Relaxed surfaces of In4Se5S (C2/m)

Miller indices refer to the conventional cell with roughly a = 17.2 Å, b = 4.0 Å, c = 8.1 Å, beta = 106.5°. A slab's termination, or an adsorbate's site, needn't be the most stable one. Unless it was free, the lattice is the bulk crystal's, which may come from another functional.

A (11-3) slab (20 In, 5 S and 25 Se atoms), relaxed in r2SCAN+rVV10 with the first 18 atoms held:
50
Lattice="8.6842 0 0 -3.8539 13.3052 0 0 0 24.953" pbc="T T F"
Se 0.371 9.774 10.543
In -2.381 10.342 10.84
In 2.805 8.75 11.032
Se 5.279 7.894 11.261
Se 1.762 6.261 11.518
Se 6.93 4.628 11.775
In 0.719 3.773 12.004
In 5.906 2.18 12.196
Se 3.153 2.749 12.492
S -0.212 1.174 12.605
Se 1.253 12.904 12.717
In 2.354 0.167 13.014
In 3.686 11.88 13.206
Se -2.524 11.025 13.435
Se 2.643 9.392 13.692
Se -0.873 7.759 13.949
In 1.6 6.904 14.178
In 6.787 5.311 14.37
Se 4.852 12.952 6.912
Se 1.098 11.578 7.335
Se -0.298 6.653 7.728
Se -2.445 9.636 7.946
In 0.265 9.166 8.005
In 3.639 10.959 7.966
Se 4.271 5.043 8.23
S 2.921 8.538 8.359
In 1.823 5.616 8.737
In 5.313 7.32 8.68
In -0.17 0.991 9.028
Se 1.327 3.058 9.491
Se 5.987 1.501 9.575
In 0.955 12.407 9.953
Se -1.705 12.926 10.295
S 3.71 11.27 10.58
Se 4.175 5.8 14.457
S 0.755 4.354 14.776
In -0.26 1.44 15.131
In 3.307 3.268 15.141
Se 6.165 2.874 15.238
Se 2.221 0.912 15.736
Se 3.187 12.616 15.781
In 2.643 10.039 16.27
In -1.151 8.597 16.448
S 1.772 7.397 16.711
In 4.176 6.483 16.984
Se 0.246 10.638 17.098
In 0.781 5.169 17.21
Se 4.942 8.945 17.364
Se -1.592 6.118 17.566
Se 3.107 4.172 17.869

A (31-3) slab (20 In, 5 S and 25 Se atoms), relaxed in r2SCAN+rVV10 with the first 18 atoms held:
50
Lattice="10.2967 0 0 -1.7641 11.2941 0 0 0 24.8632" pbc="T T F"
Se 8.167 5.387 10.515
In 5.446 10.941 10.745
In 6.082 6.913 10.986
Se 4.029 8.629 11.213
Se 4.459 4.761 11.49
Se 4.888 0.894 11.767
In 2.836 2.61 11.994
In 1.707 9.875 12.235
Se 0.75 4.136 12.465
S 1.307 0.305 12.57
Se 0.1 7.767 12.675
In 9.439 2.028 12.905
In 8.311 9.293 13.146
Se 6.258 11.01 13.373
Se 6.688 7.142 13.65
Se 7.118 3.274 13.927
In 5.065 4.991 14.154
In 5.701 0.962 14.395
Se 8.348 11.137 6.849
Se 8.718 7.315 7.212
Se 5.605 3.448 7.586
In 6.981 9.206 7.914
In 7.213 5.36 8.033
Se 4.673 10.585 8.055
Se 1.728 6.437 8.403
S 5.311 6.993 8.497
In 3.722 4.766 8.777
In 3.057 8.658 8.778
In 0.554 0.741 9.058
Se 2.566 2.317 9.358
Se 0.73 9.861 9.6
In -0.52 7.475 9.893
Se 8.759 1.777 10.297
S 7.522 9.148 10.516
S 3.587 2.579 14.831
In 1.96 0.243 15.017
Se 2.911 6.439 14.956
Se 2.403 10.156 14.976
In 1.048 4.623 15.054
Se 0.179 2.196 15.775
Se 8.629 9.796 15.807
In 7.505 7.399 16.197
In 8.031 3.3 16.376
S 5.928 4.961 16.603
Se 9.411 5.537 16.727
Se 6.449 1.328 17.216
In 4.454 3.003 17.231
In 4.007 6.439 17.401
Se 5.609 8.4 17.685
Se 2.814 4.422 18.557

A (11-3) slab (40 In, 10 S and 50 Se atoms), relaxed in r2SCAN+rVV10 with the first 34 atoms held:
100
Lattice="13.8521 0 0 4.8321 16.6826 0 0 0 25.2098" pbc="T T F"
In 13.012 7.751 10.84
In 15.428 16.092 10.84
In 10.04 3.213 11.032
In 12.456 11.554 11.032
Se 8.53 1.075 11.261
Se 10.946 9.416 11.261
Se 7.94 4.907 11.518
Se 10.356 13.248 11.518
Se 4.934 0.397 11.775
Se 7.35 8.739 11.775
In 5.84 6.601 12.004
In 8.256 14.942 12.004
In 2.867 2.062 12.196
In 5.283 10.404 12.196
Se 4.179 4.548 12.492
Se 6.595 12.889 12.492
S 3.603 8.219 12.605
S 6.019 16.56 12.605
Se 14.462 3.548 12.717
Se 16.878 11.889 12.717
In 1.922 6.034 13.014
In 4.338 14.375 13.014
In 12.802 1.495 13.206
In 15.218 9.837 13.206
Se 13.708 7.699 13.435
Se 16.124 16.04 13.435
Se 10.702 3.189 13.692
Se 13.118 11.531 13.692
Se 10.112 7.021 13.949
Se 12.528 15.363 13.949
In 8.602 4.884 14.178
In 11.018 13.225 14.178
In 5.629 0.345 14.37
In 8.045 8.686 14.37
Se 13.601 0.14 7.069
Se 15.521 12.273 7.401
Se 13.302 4.166 7.468
Se 9.109 6.927 7.835
Se 12.461 8.249 7.762
Se 11.311 15.296 7.873
In 11.946 1.837 7.959
In 13.935 10.339 8.05
Se 14.751 16.423 7.982
Se 6.204 2.977 8.095
Se 8.492 11.227 8.149
In 11.193 5.448 8.277
In 13.563 14.002 8.284
S 9.857 3.264 8.4
S 12.024 11.851 8.493
In 10.21 9.431 8.719
In 7.695 0.995 8.769
In 7.417 5.119 8.881
In 9.69 13.427 8.879
In 5.828 16.656 9.307
Se 5.03 6.292 9.444
Se 4.521 10.472 9.501
Se 7.347 14.549 9.498
Se 2.283 2.251 9.572
In 3.341 8.227 9.939
In 14.013 3.804 10.074
Se 15.259 6.455 10.128
In 16.451 12.309 10.051
Se 17.69 14.707 10.271
S 14.65 10.001 10.505
S 12.257 1.728 10.56
Se 11.789 5.391 10.83
Se 14.176 13.67 10.833
Se 6.881 2.768 14.377
Se 9.268 11.046 14.379
S 8.8 14.709 14.649
S 6.407 6.436 14.704
Se 3.368 1.731 14.939
Se 5.798 9.982 15.082
In 7.045 12.634 15.135
In 4.606 4.128 15.159
In 3.864 8.211 15.271
Se 4.922 14.187 15.638
Se 13.711 1.888 15.712
Se 2.684 5.965 15.709
Se 16.027 10.146 15.766
In 6.21 16.465 15.903
In 11.368 3.011 16.331
In 13.641 11.318 16.329
In 13.363 15.442 16.441
In 10.847 7.007 16.491
S 9.033 4.587 16.717
S 11.2 13.173 16.809
In 7.494 2.435 16.925
In 9.864 10.989 16.933
Se 12.566 5.21 17.061
Se 14.853 13.46 17.114
Se 6.306 0.014 17.228
In 7.123 6.099 17.16
Se 9.746 1.142 17.336
In 9.111 14.6 17.25
Se 8.597 8.189 17.448
Se 11.949 9.51 17.375
Se 7.755 12.271 17.742
Se 5.537 4.164 17.809
Se 7.457 16.297 18.14

A (51-2) slab (20 In, 5 S and 25 Se atoms), relaxed in r2SCAN+rVV10 with the first 16 atoms held:
50
Lattice="10.0031 0 0 -2.8328 10.762 0 0 0 26.6318" pbc="T T F"
Se 2.243 6.32 11.837
In 1.676 8.946 11.874
Se 3.678 0.805 12.006
Se 7.09 2.24 12.293
In 6.259 4.861 12.424
Se 5.693 7.487 12.462
In 1.378 0.373 13.323
Se 0.765 3.045 13.316
In 0.152 5.717 13.309
S -0.651 8.426 13.316
In 5.274 1.23 14.207
Se 3.008 9.365 14.17
Se 4.443 3.85 14.339
Se 7.855 5.286 14.626
In 7.024 7.906 14.758
Se 6.457 10.532 14.795
Se 9.847 0.456 6.594
Se -0.797 5.377 7.084
In -0.126 2.851 7.437
In 5.779 10.305 8.684
In 7.202 5.102 8.774
Se 6.179 7.608 8.804
S 7.858 2.53 8.929
Se 1.534 3.439 9.42
Se 3.257 10.097 9.455
In 0.699 5.953 9.577
Se 0.096 8.507 9.594
Se 4.938 4.333 9.94
In 5.618 1.78 10.175
Se 0.341 0.106 10.716
In 7.777 8.09 10.886
In -0.557 2.645 10.97
S -1.397 5.364 11.056
S 2.927 0.727 15.576
In 2.087 3.446 15.662
In 0.924 8.763 15.745
Se 1.189 5.985 15.916
In 5.915 4.31 16.457
Se 6.595 1.758 16.691
Se -1.399 8.346 17.037
In 0.831 0.137 17.055
Se -0.004 2.651 17.211
Se 5.444 6.756 17.177
S 3.675 3.56 17.703
Se 2.521 9.245 17.827
In 4.331 0.989 17.857
In 2.921 6.547 17.948
In 1.656 3.239 19.195
Se 2.327 0.713 19.548
Se 1.686 5.635 20.038

A (20-1) slab (16 In, 4 S and 20 Se atoms), relaxed in r2SCAN+rVV10 with the first 14 atoms held:
40
Lattice="7.8239 0 0 1.956 9.81 0 0 0 27.4309" pbc="T T F"
In 3.912 0.149 11.904
In 7.824 0.149 11.904
In 3.912 6.377 12.085
In 7.824 6.377 12.085
Se 3.912 8.722 13.393
Se 7.824 8.722 13.393
Se 1.956 5.362 13.715
Se 5.868 5.362 13.715
Se 3.912 2.001 14.038
Se 7.824 2.001 14.038
In 3.912 4.346 15.346
In 7.824 4.346 15.346
In 1.956 0.764 15.527
In 5.868 0.764 15.527
Se 7.826 0.121 7.023
Se 3.986 6.532 7.419
Se 7.746 6.54 7.416
In 3.591 8.817 8.639
In 8.144 8.824 8.638
In 1.951 5.486 8.965
In 5.87 5.511 9.072
Se 2.014 1.037 10.242
Se 5.812 1.043 10.248
Se 3.873 4.275 10.421
Se 7.861 4.269 10.419
S 1.952 7.607 10.496
S 5.871 7.507 10.666
S 1.953 3.216 16.765
S 5.872 3.116 16.935
Se 3.951 6.448 17.01
Se 7.787 6.454 17.011
Se 2.012 9.68 17.183
Se 5.81 9.686 17.189
In 1.954 5.212 18.359
In 5.873 5.237 18.466
In 4.233 1.906 18.792
In 7.504 1.899 18.793
Se 3.838 4.191 20.012
Se 7.902 4.183 20.014
Se 5.866 0.792 20.408

A (31-3) slab (40 In, 10 S and 50 Se atoms), relaxed in r2SCAN+rVV10 with the first 34 atoms held:
100
Lattice="11.431 0 0 3.1781 20.3466 0 0 0 25.14" pbc="T T F"
In 11.559 3.104 10.745
In 13.148 13.277 10.745
In 7.48 3.098 10.986
In 9.07 13.271 10.986
Se 9.493 4.861 11.213
Se 11.082 15.034 11.213
Se 5.605 5.033 11.49
Se 7.194 15.207 11.49
Se 1.718 5.205 11.767
Se 3.307 15.379 11.767
In 3.73 6.969 11.994
In 5.319 17.142 11.994
In 11.083 6.962 12.235
In 12.672 17.136 12.235
Se 5.56 8.794 12.465
Se 7.149 18.967 12.465
S 1.688 8.835 12.57
S 3.277 19.008 12.57
Se 9.248 8.876 12.675
Se 10.837 19.049 12.675
In 2.136 0.534 12.905
In 3.725 10.707 12.905
In 9.489 0.528 13.146
In 11.078 10.701 13.146
Se 11.501 2.291 13.373
Se 13.09 12.464 13.373
Se 7.613 2.463 13.65
Se 9.202 12.636 13.65
Se 3.726 2.635 13.927
Se 5.315 12.809 13.927
In 5.738 4.399 14.154
In 7.327 14.572 14.154
In 1.66 4.392 14.395
In 3.249 14.566 14.395
Se 11.371 0.056 7.002
Se 9.254 10.676 6.985
Se 7.454 0.461 7.17
Se 5.766 14.242 7.528
Se 4.05 4.084 7.612
In 9.639 1.722 7.887
In 7.423 12.362 7.912
In 5.707 2.187 8.045
Se 11.245 3.865 7.983
In 10.944 12.322 7.974
Se 12.888 14.027 7.954
Se 7.661 7.479 8.4
Se 9.197 17.622 8.393
S 7.547 3.909 8.517
S 9.226 14.055 8.513
In 9.507 5.641 8.722
In 11.229 16.01 8.786
In 5.625 5.732 8.859
In 7.15 16.027 8.872
Se 4.913 17.389 9.341
In 3.886 19.758 9.314
Se 3.429 7.389 9.359
Se 11.167 7.924 9.435
Se 12.756 18.039 9.564
In 10.607 19.623 9.933
In 8.969 9.339 9.965
In 1.88 9.42 9.977
Se 3.544 11.406 10.186
Se 2.098 1.373 10.312
Se 7.298 11.328 10.361
S 11.222 11.398 10.389
Se 5.647 1.183 10.491
S 9.469 1.35 10.472
Se 9.161 16.487 14.649
S 5.338 16.32 14.668
S 3.586 6.271 14.751
Se 7.51 6.342 14.779
Se 12.71 16.297 14.828
Se 11.264 6.264 14.954
In 1.497 8.25 15.163
In 5.839 8.331 15.175
In 7.379 18.393 15.207
Se 5.23 19.977 15.576
Se 3.641 9.745 15.705
Se 9.895 0.28 15.799
Se 11.379 10.281 15.781
In 14.1 18.258 15.826
In 7.657 1.643 16.268
In 9.182 11.938 16.281
In 3.579 1.66 16.354
In 5.301 12.029 16.418
S 5.582 3.614 16.627
S 7.26 13.761 16.623
Se 5.611 0.047 16.747
Se 7.147 10.191 16.74
In 9.101 15.483 17.095
Se 1.919 3.642 17.186
In 3.864 5.348 17.166
In 7.384 5.308 17.228
Se 3.562 13.805 17.157
In 5.169 15.948 17.253
Se 10.758 13.586 17.528
Se 9.042 3.428 17.612
Se 7.353 17.209 17.97
Se 3.436 17.613 18.138
Se 5.554 6.994 18.155

A (31-2) slab (16 In, 4 S and 20 Se atoms), relaxed in r2SCAN+rVV10 with the first 20 atoms held:
40
Lattice="10.0031 0 0 4.1106 9.4405 0 0 0 23.9199" pbc="T T F"
Se 9.951 6.499 9.83
In 8.619 8.832 9.899
Se 2.913 1.632 9.988
In 0.613 0.395 10.613
Se 9.238 2.765 10.63
In 7.86 5.135 10.647
S 6.292 7.485 10.63
Se 5.561 3.897 11.272
In 3.965 6.138 11.361
Se 12.636 8.47 11.43
Se 9.186 9.264 12.49
In 3.744 2.156 12.559
Se 2.148 4.397 12.648
S 1.416 0.809 13.29
In 9.851 3.159 13.273
Se 8.473 5.529 13.29
In 7.095 7.899 13.307
Se 4.796 6.662 13.932
In 13.203 8.902 14.021
Se 7.76 1.794 14.09
Se 9.972 3.666 6.519
Se 7.728 8.118 7.086
In 9.06 5.871 7.406
Se 0.223 0.063 7.999
Se 6.07 1.177 8.077
In 8.528 2.158 8.067
In 5.547 7.071 8.126
S 6.92 4.777 8.238
Se 3.407 5.572 8.593
In 4.795 3.323 8.833
In 2.914 4.97 15.087
Se 4.301 2.722 15.326
S 10.791 3.516 15.682
In 2.161 1.223 15.794
Se 11.641 7.116 15.843
In 9.184 6.135 15.852
Se 7.485 8.231 15.921
In 8.652 2.423 16.514
Se 9.983 0.176 16.834
Se 7.739 4.628 17.401

A (11-2) slab (16 In, 4 S and 20 Se atoms), relaxed in r2SCAN+rVV10 with the first 20 atoms held:
40
Lattice="8.6842 0 0 3.9492 10.4043 0 0 0 23.1187" pbc="T T F"
In 5.906 1.082 9.979
Se 9.056 8.853 9.95
In 9.403 2.68 10.125
Se 6.93 3.564 10.079
S 8.472 0.012 10.169
Se 10.446 5.215 10.169
In 11.489 7.75 10.214
Se 5.279 6.865 10.259
Se 3.153 1.576 10.388
In 6.303 9.347 10.359
Se 5.988 1.056 12.73
In 6.787 3.689 12.759
S 9.353 2.62 12.949
In 10.284 5.287 12.905
Se 7.811 6.171 12.859
Se 11.327 7.822 12.949
Se 6.16 9.472 13.039
In 12.371 10.357 12.994
In 3.235 1.55 13.139
Se 4.034 4.183 13.169
Se 8.268 6.423 6.601
Se 4.153 4.715 6.669
Se 5.923 0.904 7.156
In 9.026 8.797 7.341
In 10.386 5.091 7.419
Se 6.187 9.304 7.388
In 8.44 0.129 7.54
Se 1.161 2.416 7.483
In 5.34 6.783 7.612
S 11.578 8.072 7.568
In 7.749 6.253 15.507
Se 7.98 0.216 15.635
In 9.384 2.503 15.579
S 10.196 4.964 15.55
Se 6.902 3.732 15.73
In 11.388 7.945 15.7
In 4.064 4.24 15.778
Se 3.217 1.729 15.963
Se 8.936 8.321 16.45
Se 4.822 6.613 16.517
